Relaxed structures: amorphous Tm0.7Si0.3O1.65 on GaN

The learned potential PET-MAD made the insulator by melting and quenching. DFT then relaxed each cell, the stacks only partly.

A periodic stack with two interfaces, and hydrogen caps where the channel is cut (Ga120H18N120O75Si12Tm28), relaxed in r2SCAN:
373
Lattice="9.5674 5.5237 0 -9.5674 5.5237 0 0 0 44.8764" pbc="T T T"
Ga 1.633 8.342 0.047
Ga -3.132 5.538 0.13
Ga -1.614 8.279 0.115
Ga -6.345 5.531 0.169
Ga 3.203 5.513 0.313
N 0.024 1.806 0.628
N -3.173 1.868 0.595
N 1.614 4.571 0.635
N 7.916 4.631 0.641
N 0.045 7.363 0.61
N 3.238 7.379 0.622
N 3.233 1.873 0.665
N -7.978 4.644 0.69
N -4.75 4.596 0.744
N -1.545 4.585 0.666
N 4.818 4.632 0.654
N -3.214 7.387 0.684
Ga -3.182 1.843 2.554
Ga 0.001 1.834 2.568
Ga 3.196 1.856 2.591
Ga -7.982 4.618 2.618
Ga -4.777 4.599 2.645
Ga -1.585 4.592 2.594
Ga 1.578 4.586 2.606
Ga 4.812 4.596 2.612
Ga 7.962 4.618 2.581
Ga -3.202 7.37 2.611
Ga 0.006 7.358 2.579
Ga 3.201 7.384 2.621
N 0 0 3.237
N -4.784 2.762 3.237
N -1.595 2.762 3.237
N 1.595 2.762 3.237
N 4.784 2.762 3.237
N -6.378 5.524 3.237
N -3.189 5.524 3.237
N 0 5.524 3.237
N 3.189 5.524 3.237
N 6.378 5.524 3.237
N -1.595 8.286 3.237
N 1.595 8.286 3.237
Ga 0 0 5.194
Ga -4.784 2.762 5.194
Ga -1.595 2.762 5.194
Ga 1.595 2.762 5.194
Ga 4.784 2.762 5.194
Ga -6.378 5.524 5.194
Ga -3.189 5.524 5.194
Ga 0 5.524 5.194
Ga 3.189 5.524 5.194
Ga 6.378 5.524 5.194
Ga -1.595 8.286 5.194
Ga 1.595 8.286 5.194
N -3.189 1.841 5.834
N 0 1.841 5.834
N 3.189 1.841 5.834
N -7.973 4.603 5.834
N -4.784 4.603 5.834
N -1.595 4.603 5.834
N 1.595 4.603 5.834
N 4.784 4.603 5.834
N 7.973 4.603 5.834
N -3.189 7.365 5.834
N 0 7.365 5.834
N 3.189 7.365 5.834
Ga -3.189 1.841 7.792
Ga 0 1.841 7.792
Ga 3.189 1.841 7.792
Ga -7.973 4.603 7.792
Ga -4.784 4.603 7.792
Ga -1.595 4.603 7.792
Ga 1.595 4.603 7.792
Ga 4.784 4.603 7.792
Ga 7.973 4.603 7.792
Ga -3.189 7.365 7.792
Ga 0 7.365 7.792
Ga 3.189 7.365 7.792
N 0 0 8.432
N -4.784 2.762 8.432
N -1.595 2.762 8.432
N 1.595 2.762 8.432
N 4.784 2.762 8.432
N -6.378 5.524 8.432
N -3.189 5.524 8.432
N 0 5.524 8.432
N 3.189 5.524 8.432
N 6.378 5.524 8.432
N -1.595 8.286 8.432
N 1.595 8.286 8.432
Ga 0 0 10.389
Ga -4.784 2.762 10.389
Ga -1.595 2.762 10.389
Ga 1.595 2.762 10.389
Ga 4.784 2.762 10.389
Ga -6.378 5.524 10.389
Ga -3.189 5.524 10.389
Ga 0 5.524 10.389
Ga 3.189 5.524 10.389
Ga 6.378 5.524 10.389
Ga -1.595 8.286 10.389
Ga 1.595 8.286 10.389
N -3.189 1.841 11.029
N 0 1.841 11.029
N 3.189 1.841 11.029
N -7.973 4.603 11.029
N -4.784 4.603 11.029
N -1.595 4.603 11.029
N 1.595 4.603 11.029
N 4.784 4.603 11.029
N 7.973 4.603 11.029
N -3.189 7.365 11.029
N 0 7.365 11.029
N 3.189 7.365 11.029
H -3.189 1.841 12.049
H 0 1.841 12.049
H 3.189 1.841 12.049
H -7.973 4.603 12.049
H -1.595 4.603 12.049
H 4.784 4.603 12.049
H -3.189 7.365 12.049
H 0 7.365 12.049
H 3.189 7.365 12.049
H -3.189 1.841 16.009
H 0 1.841 16.009
H 3.189 1.841 16.009
H -7.973 4.603 16.009
H -1.595 4.603 16.009
H 4.784 4.603 16.009
H -3.189 7.365 16.009
H 0 7.365 16.009
H 3.189 7.365 16.009
N -3.189 1.841 17.029
N 0 1.841 17.029
N 3.189 1.841 17.029
N -7.973 4.603 17.029
N -4.784 4.603 17.029
N -1.595 4.603 17.029
N 1.595 4.603 17.029
N 4.784 4.603 17.029
N 7.973 4.603 17.029
N -3.189 7.365 17.029
N 0 7.365 17.029
N 3.189 7.365 17.029
Ga 0 0 17.669
Ga -4.784 2.762 17.669
Ga -1.595 2.762 17.669
Ga 1.595 2.762 17.669
Ga 4.784 2.762 17.669
Ga -6.378 5.524 17.669
Ga -3.189 5.524 17.669
Ga 0 5.524 17.669
Ga 3.189 5.524 17.669
Ga 6.378 5.524 17.669
Ga -1.595 8.286 17.669
Ga 1.595 8.286 17.669
N 0 0 19.626
N -4.784 2.762 19.626
N -1.595 2.762 19.626
N 1.595 2.762 19.626
N 4.784 2.762 19.626
N -6.378 5.524 19.626
N -3.189 5.524 19.626
N 0 5.524 19.626
N 3.189 5.524 19.626
N 6.378 5.524 19.626
N -1.595 8.286 19.626
N 1.595 8.286 19.626
Ga -3.189 1.841 20.266
Ga 0 1.841 20.266
Ga 3.189 1.841 20.266
Ga -7.973 4.603 20.266
Ga -4.784 4.603 20.266
Ga -1.595 4.603 20.266
Ga 1.595 4.603 20.266
Ga 4.784 4.603 20.266
Ga 7.973 4.603 20.266
Ga -3.189 7.365 20.266
Ga 0 7.365 20.266
Ga 3.189 7.365 20.266
N -3.189 1.841 22.223
N 0 1.841 22.223
N 3.189 1.841 22.223
N -7.973 4.603 22.223
N -4.784 4.603 22.223
N -1.595 4.603 22.223
N 1.595 4.603 22.223
N 4.784 4.603 22.223
N 7.973 4.603 22.223
N -3.189 7.365 22.223
N 0 7.365 22.223
N 3.189 7.365 22.223
Ga 0 0 22.863
Ga -4.784 2.762 22.863
Ga -1.595 2.762 22.863
Ga 1.595 2.762 22.863
Ga 4.784 2.762 22.863
Ga -6.378 5.524 22.863
Ga -3.189 5.524 22.863
Ga 0 5.524 22.863
Ga 3.189 5.524 22.863
Ga 6.378 5.524 22.863
Ga -1.595 8.286 22.863
Ga 1.595 8.286 22.863
N 0 0 24.82
N -4.784 2.762 24.82
N -1.595 2.762 24.82
N 1.595 2.762 24.82
N 4.784 2.762 24.82
N -6.378 5.524 24.82
N -3.189 5.524 24.82
N 0 5.524 24.82
N 3.189 5.524 24.82
N 6.378 5.524 24.82
N -1.595 8.286 24.82
N 1.595 8.286 24.82
Ga -7.972 4.604 25.434
Ga 1.593 4.604 25.418
Ga 7.965 4.606 25.444
Ga -0.005 7.366 25.424
Ga 3.191 7.365 25.442
Ga -0.003 1.843 25.454
Ga -4.792 4.604 25.484
Ga -1.598 4.598 25.461
Ga 4.788 4.59 25.495
Ga -6.372 7.363 25.519
Ga -3.201 7.378 25.495
Ga 6.375 7.361 25.457
N 1.582 4.599 27.334
N -0.023 7.35 27.337
N -0.003 1.831 27.399
N -1.605 4.592 27.406
N 7.945 4.616 27.362
N 3.175 7.346 27.376
N 6.35 7.359 27.368
N 1.572 10.109 27.353
N -4.827 4.615 27.453
N 4.761 4.564 27.465
N -6.397 7.345 27.545
N -3.233 7.406 27.459
Ga -0.003 5.528 27.938
Ga 9.535 5.508 27.946
Ga -1.623 2.723 28.044
Ga 1.55 2.785 28.021
Ga -3.204 5.547 28.027
Ga 3.168 5.513 27.953
Ga 1.568 8.244 27.957
Ga -1.582 8.314 28.012
Ga 4.762 8.263 28.038
Ga -6.453 5.465 28.102
Ga 6.369 5.54 28.08
Ga 4.757 2.762 28.253
O -1.649 2.57 29.836
O 1.311 3.242 29.824
O 2.92 5.433 29.83
O -3.089 5.58 29.841
O 0.275 5.652 29.82
O 4.777 8.188 29.845
O -1.327 8.333 29.799
O 1.549 8.399 29.768
O 0.063 10.815 29.806
O 6.373 5.433 29.871
O -6.894 5.22 30.009
O 4.509 2.641 30.186
Si 1.541 4.766 30.408
Si 1.291 9.85 30.39
Tm -3.195 3.689 30.921
Tm -1.479 6.521 30.923
Tm 7.805 4.549 31.099
Tm 4.326 6.578 31.199
Tm -0.178 2.447 31.398
Si 5.12 3.222 31.6
Tm -5.882 6.157 31.727
O -1.308 4.34 31.781
O -2.93 8.13 31.775
O 0.732 9.618 31.91
O 1.572 4.648 32.014
O 5.143 4.757 32.022
O 1.814 1.657 32.124
O -1.094 0.687 32.363
O -4.151 5.056 32.441
O 5.759 7.697 32.398
O 3.041 7.59 32.621
O -5.212 7.952 32.855
O -0.765 6.867 32.991
O -6.727 4.97 33.327
Tm 1.109 7.909 33.35
Tm -5.186 3.523 33.534
Tm -8.696 5.835 33.529
Tm 2.243 3.237 33.569
O 0.123 2.736 33.681
Tm -0.895 4.707 33.775
Tm 6.838 6.568 33.837
Tm -2.955 7.486 33.891
O -2.248 9.639 33.939
O -2.292 3.028 34.661
O 0.324 9.426 34.687
O 5.061 5.919 34.947
O 1.052 4.68 35.047
O 1.912 1.616 35.127
O -2.241 5.847 35.065
Si -1.158 9.86 35.114
O 8.537 5.944 35.404
O 1.869 7.244 35.515
O -5.213 4.157 35.619
O -4.252 7.722 35.722
Tm -0.075 2.395 35.922
Tm -3.12 4.297 36.138
Si 1.558 5.762 36.158
Tm -6.174 6.126 36.22
O -1.788 8.862 36.286
Si 4.642 5.686 36.462
O 3.042 5.228 36.722
Si -3.39 8.562 36.796
Tm 3.075 8.431 36.946
O 5.46 4.438 37.178
O -1.686 3.106 37.298
O -7.423 4.747 37.3
O 0.37 5.938 37.272
O 4.907 7.086 37.261
O 1.009 2.964 37.754
O -2.919 7.694 38.076
Tm -0.723 7.714 38.133
O -3.925 4.494 38.17
O -5.989 6.901 38.184
Tm -3.245 2.453 38.714
Tm -0.501 4.276 38.698
O 2.522 7.407 38.729
O -0.587 9.813 38.791
Tm 2.764 3.344 39.047
Tm -8.001 5.623 39.208
Tm -4.185 6.346 39.247
O -1.062 6.282 39.6
O 6.745 5.933 39.7
Si 8.172 5.197 39.875
O 3.737 5.255 40.03
Si 3.416 6.855 39.957
O -1.785 3.095 40.239
O 4.629 2.675 40.313
O 0.947 4.311 40.285
O 4.778 7.682 40.279
O -0.271 0.69 40.399
O 2.015 1.856 40.383
O -7.26 4.333 40.702
O -4.672 5.429 41.098
O -1.897 9.675 41.093
O 2.374 7.136 41.249
Tm 5.386 4.38 41.294
Tm 0.322 6.11 41.258
Tm 0.197 2.599 41.5
O 0.27 8.405 41.502
Si 1.91 8.686 41.684
Tm -3.08 2.072 41.804
Tm -6.105 7.241 41.929
Si -0.878 9.274 42.32
Si -4.508 4.89 42.594
O 6.008 5.796 42.92
O 1.705 2.396 43.041
O -1.417 2.486 43.022
O 4.645 3.174 43.007
O -4.489 3.272 42.983
O 0.144 5.202 43.043
O -0.215 10.523 43.069
O -3.159 5.508 43.194
O -1.706 8.227 43.177
O 2.185 8.731 43.241
O -5.855 5.556 43.271
Ga 6.353 5.574 44.743
Ga 1.62 2.709 44.823
Ga -1.536 2.759 44.819
Ga 4.801 2.808 44.807
Ga 0.012 5.494 44.804
Ga -4.738 2.826 44.867
Ga -0.028 11.015 44.856

A periodic stack with two interfaces, and hydrogen caps where the channel is cut (Ga120H18N120O75Si12Tm28), relaxed in r2SCAN:
373
Lattice="9.5674 5.5237 0 -9.5674 5.5237 0 0 0 45.1841" pbc="T T T"
Ga -6.346 5.495 0.039
Ga -0.007 5.523 0.033
Ga 3.189 5.526 0.038
Ga 1.566 2.783 0.084
Ga -1.604 8.242 0.172
Ga 0.031 11.018 0.263
N 6.399 7.349 0.509
N -4.745 4.556 0.631
N -1.623 4.602 0.615
N 4.824 4.646 0.61
N -3.25 7.371 0.622
N 0.038 7.356 0.637
N -0.04 1.846 0.654
N 3.144 1.833 0.667
N 1.594 4.627 0.688
N 3.195 7.36 0.673
N -1.601 10.099 0.731
N 1.638 10.078 0.694
Ga -3.187 1.841 2.542
Ga 3.184 1.838 2.602
Ga -0.01 1.856 2.617
Ga -4.772 4.594 2.575
Ga -1.606 4.603 2.573
Ga 1.596 4.613 2.618
Ga 4.792 4.61 2.576
Ga -3.21 7.357 2.586
Ga 0.02 7.363 2.6
Ga 3.19 7.369 2.597
Ga 1.615 10.109 2.623
Ga 7.959 4.601 2.651
N 0 0 3.237
N -4.784 2.762 3.237
N -1.595 2.762 3.237
N 1.595 2.762 3.237
N 4.784 2.762 3.237
N -6.378 5.524 3.237
N -3.189 5.524 3.237
N 0 5.524 3.237
N 3.189 5.524 3.237
N 6.378 5.524 3.237
N -1.595 8.286 3.237
N 1.595 8.286 3.237
Ga 0 0 5.194
Ga -4.784 2.762 5.194
Ga -1.595 2.762 5.194
Ga 1.595 2.762 5.194
Ga 4.784 2.762 5.194
Ga -6.378 5.524 5.194
Ga -3.189 5.524 5.194
Ga 0 5.524 5.194
Ga 3.189 5.524 5.194
Ga 6.378 5.524 5.194
Ga -1.595 8.286 5.194
Ga 1.595 8.286 5.194
N -3.189 1.841 5.835
N 0 1.841 5.835
N 3.189 1.841 5.835
N -7.973 4.603 5.835
N -4.784 4.603 5.835
N -1.595 4.603 5.835
N 1.595 4.603 5.835
N 4.784 4.603 5.835
N 7.973 4.603 5.835
N -3.189 7.365 5.835
N 0 7.365 5.835
N 3.189 7.365 5.835
Ga -3.189 1.841 7.791
Ga 0 1.841 7.791
Ga 3.189 1.841 7.791
Ga -7.973 4.603 7.791
Ga -4.784 4.603 7.791
Ga -1.595 4.603 7.791
Ga 1.595 4.603 7.791
Ga 4.784 4.603 7.791
Ga 7.973 4.603 7.791
Ga -3.189 7.365 7.791
Ga 0 7.365 7.791
Ga 3.189 7.365 7.791
N 0 0 8.432
N -4.784 2.762 8.432
N -1.595 2.762 8.432
N 1.595 2.762 8.432
N 4.784 2.762 8.432
N -6.378 5.524 8.432
N -3.189 5.524 8.432
N 0 5.524 8.432
N 3.189 5.524 8.432
N 6.378 5.524 8.432
N -1.595 8.286 8.432
N 1.595 8.286 8.432
Ga 0 0 10.389
Ga -4.784 2.762 10.389
Ga -1.595 2.762 10.389
Ga 1.595 2.762 10.389
Ga 4.784 2.762 10.389
Ga -6.378 5.524 10.389
Ga -3.189 5.524 10.389
Ga 0 5.524 10.389
Ga 3.189 5.524 10.389
Ga 6.378 5.524 10.389
Ga -1.595 8.286 10.389
Ga 1.595 8.286 10.389
N -3.189 1.841 11.029
N 0 1.841 11.029
N 3.189 1.841 11.029
N -7.973 4.603 11.029
N -4.784 4.603 11.029
N -1.595 4.603 11.029
N 1.595 4.603 11.029
N 4.784 4.603 11.029
N 7.973 4.603 11.029
N -3.189 7.365 11.029
N 0 7.365 11.029
N 3.189 7.365 11.029
H -3.189 1.841 12.049
H 0 1.841 12.049
H 3.189 1.841 12.049
H -7.973 4.603 12.049
H -1.595 4.603 12.049
H 4.784 4.603 12.049
H -3.189 7.365 12.049
H 0 7.365 12.049
H 3.189 7.365 12.049
H -3.189 1.841 16.009
H 0 1.841 16.009
H 3.189 1.841 16.009
H -7.973 4.603 16.009
H -1.595 4.603 16.009
H 4.784 4.603 16.009
H -3.189 7.365 16.009
H 0 7.365 16.009
H 3.189 7.365 16.009
N -3.189 1.841 17.029
N 0 1.841 17.029
N 3.189 1.841 17.029
N -7.973 4.603 17.029
N -4.784 4.603 17.029
N -1.595 4.603 17.029
N 1.595 4.603 17.029
N 4.784 4.603 17.029
N 7.973 4.603 17.029
N -3.189 7.365 17.029
N 0 7.365 17.029
N 3.189 7.365 17.029
Ga 0 0 17.669
Ga -4.784 2.762 17.669
Ga -1.595 2.762 17.669
Ga 1.595 2.762 17.669
Ga 4.784 2.762 17.669
Ga -6.378 5.524 17.669
Ga -3.189 5.524 17.669
Ga 0 5.524 17.669
Ga 3.189 5.524 17.669
Ga 6.378 5.524 17.669
Ga -1.595 8.286 17.669
Ga 1.595 8.286 17.669
N 0 0 19.626
N -4.784 2.762 19.626
N -1.595 2.762 19.626
N 1.595 2.762 19.626
N 4.784 2.762 19.626
N -6.378 5.524 19.626
N -3.189 5.524 19.626
N 0 5.524 19.626
N 3.189 5.524 19.626
N 6.378 5.524 19.626
N -1.595 8.286 19.626
N 1.595 8.286 19.626
Ga -3.189 1.841 20.266
Ga 0 1.841 20.266
Ga 3.189 1.841 20.266
Ga -7.973 4.603 20.266
Ga -4.784 4.603 20.266
Ga -1.595 4.603 20.266
Ga 1.595 4.603 20.266
Ga 4.784 4.603 20.266
Ga 7.973 4.603 20.266
Ga -3.189 7.365 20.266
Ga 0 7.365 20.266
Ga 3.189 7.365 20.266
N -3.189 1.841 22.223
N 0 1.841 22.223
N 3.189 1.841 22.223
N -7.973 4.603 22.223
N -4.784 4.603 22.223
N -1.595 4.603 22.223
N 1.595 4.603 22.223
N 4.784 4.603 22.223
N 7.973 4.603 22.223
N -3.189 7.365 22.223
N 0 7.365 22.223
N 3.189 7.365 22.223
Ga 0 0 22.863
Ga -4.784 2.762 22.863
Ga -1.595 2.762 22.863
Ga 1.595 2.762 22.863
Ga 4.784 2.762 22.863
Ga -6.378 5.524 22.863
Ga -3.189 5.524 22.863
Ga 0 5.524 22.863
Ga 3.189 5.524 22.863
Ga 6.378 5.524 22.863
Ga -1.595 8.286 22.863
Ga 1.595 8.286 22.863
N 0 0 24.82
N -4.784 2.762 24.82
N -1.595 2.762 24.82
N 1.595 2.762 24.82
N 4.784 2.762 24.82
N -6.378 5.524 24.82
N -3.189 5.524 24.82
N 0 5.524 24.82
N 3.189 5.524 24.82
N 6.378 5.524 24.82
N -1.595 8.286 24.82
N 1.595 8.286 24.82
Ga 0.024 1.826 25.414
Ga -1.585 4.639 25.431
Ga 6.35 7.346 25.413
Ga 3.2 1.848 25.465
Ga -4.781 4.61 25.462
Ga 1.595 4.624 25.478
Ga 4.776 4.597 25.508
Ga -3.193 7.381 25.493
Ga 0.004 7.365 25.517
Ga 3.173 7.357 25.494
Ga -1.597 10.124 25.489
Ga 1.592 10.122 25.476
N -0.003 1.844 27.381
N 3.186 1.87 27.384
N -7.993 4.622 27.415
N -4.762 4.627 27.391
N -1.563 4.62 27.41
N 7.969 4.611 27.428
N 1.592 4.661 27.395
N -3.18 7.385 27.43
N 3.163 7.365 27.44
N 6.351 7.353 27.37
N 4.784 4.604 27.452
N 0.015 7.356 27.476
Ga -1.621 2.759 27.621
Ga 1.608 2.812 27.978
Ga -6.378 5.562 27.996
Ga -3.167 5.553 28.045
Ga 4.754 8.301 28.009
Ga -0.019 0.014 28.075
Ga 3.197 5.515 28.141
Ga 6.369 5.513 28.1
Ga -1.584 8.29 28.112
Ga 1.596 8.327 28.125
Ga 0.025 5.519 28.188
Ga -4.78 8.275 28.172
O 1.412 3.046 29.745
O -4.739 2.776 29.805
O -6.349 5.475 29.801
O -0.047 0.14 29.922
O -2.973 5.463 29.862
O 6.475 5.684 29.91
O -1.515 8.326 29.929
O 3.125 5.443 29.992
O -4.932 8.198 29.956
O 1.6 8.457 29.995
O -0.062 5.452 30.071
Tm -4.638 4.674 30.85
Tm -7.961 4.853 31.01
Tm -0.268 3.16 31.068
Tm 3.087 3.425 31.068
Tm 7.934 4.678 31.124
Tm 1.604 6.615 31.079
Tm -1.829 6.685 31.305
Tm 5.3 6.869 31.325
O 1.274 2.34 32.119
O -3.848 3.227 32.182
O 7.39 6.493 32.399
O 4.66 4.763 32.532
O -6.386 5.385 32.549
O 3.378 7.037 32.468
O -2.2 8.603 32.47
O -1.148 4.364 32.635
O 2.045 4.904 32.629
O -3.768 5.986 32.584
O 0.014 6.889 32.551
O 0.266 10.251 32.724
Si 3.419 5.6 33.218
Si -5.178 6.006 33.455
Tm 1.463 1.243 33.832
Tm -2.987 4.052 33.829
O -5.648 7.52 33.801
Tm -0.502 8.487 33.88
Tm -3.785 8.807 33.929
Tm 0.352 5.076 34.012
Si 7.556 6.521 34.029
O -0.562 1.545 34.528
O -3.125 2.027 34.717
O -4.828 5.048 34.722
O 7.094 5.086 34.678
O 3.539 5.52 34.818
O -2.222 7.733 34.984
O 1.41 3.388 35.105
O 0.697 6.825 35.201
O -1.399 4.514 35.532
O -7.567 5.769 35.779
Tm 5.415 6.025 36.027
O 0.287 9.174 35.978
O 5.253 3.77 36.063
O 2.816 8.233 36.109
Si 1.308 7.759 36.365
Tm 3.055 4.131 36.517
Tm -0.029 2.832 36.554
Tm -5.797 4.503 36.674
Si -8.682 5.035 36.682
Tm -2.482 8.435 36.91
Si -2.07 4.9 36.975
O -0.277 0.625 37.063
O -3.655 4.742 37.17
O 3.952 5.729 37.603
O 6.708 6.307 37.745
O -1.811 6.362 37.705
O 1.347 3.974 37.821
O 0.894 7.249 37.866
O -1.284 3.9 37.988
O 1.614 9.993 37.974
Si 8.141 5.781 38.243
O -1.292 9.669 38.304
O -5.733 5.747 38.579
O -3.807 8.107 38.623
O -5.56 3.212 38.776
Tm 0.084 5.256 39.061
Tm -3.6 5.981 39.114
Tm 4.576 6.752 39.353
Tm 0.416 8.787 39.415
O -0.881 0.911 39.59
Si -6.074 4.508 39.588
Si 5.565 3.325 40.056
O 6 4.883 40.173
O -0.129 6.997 40.383
O 2.141 9.713 40.439
O 4.048 3.211 40.553
O -3.505 2.165 40.674
O -2.25 5.09 40.651
O -4.986 4.975 40.797
O -3.267 7.714 41.035
Tm 7.34 6.183 41.133
O 3.251 6.817 41.115
O 0.481 4.115 41.227
O -0.726 9.859 41.422
O 2.361 1.613 41.717
Tm -3.488 3.835 41.878
Tm -1.522 6.694 41.87
Tm 2.639 3.768 41.96
Tm -7.899 5.276 42.166
Tm -5.107 6.837 42.153
Si -0.133 3.909 42.702
Si 3.187 7.195 42.668
Si -1.185 9.835 42.956
O -1.51 3.032 43.095
O -3.324 5.697 43.247
O 7.057 5.259 43.266
O 4.591 7.955 43.26
O 1.956 8.157 43.258
O 4.206 2.999 43.423
O -6.22 5.371 43.433
O -0.325 5.416 43.363
O 3.031 5.696 43.387
O 1.086 3.19 43.526
O -1.422 8.335 43.499
O 0.05 10.673 43.638
Ga -1.591 2.784 45.097
Ga -3.22 5.541 45.082
Ga 6.447 5.486 45.108
Ga 1.639 8.27 45.112
Ga 4.747 8.253 45.125
Ga 4.706 2.806 45.153
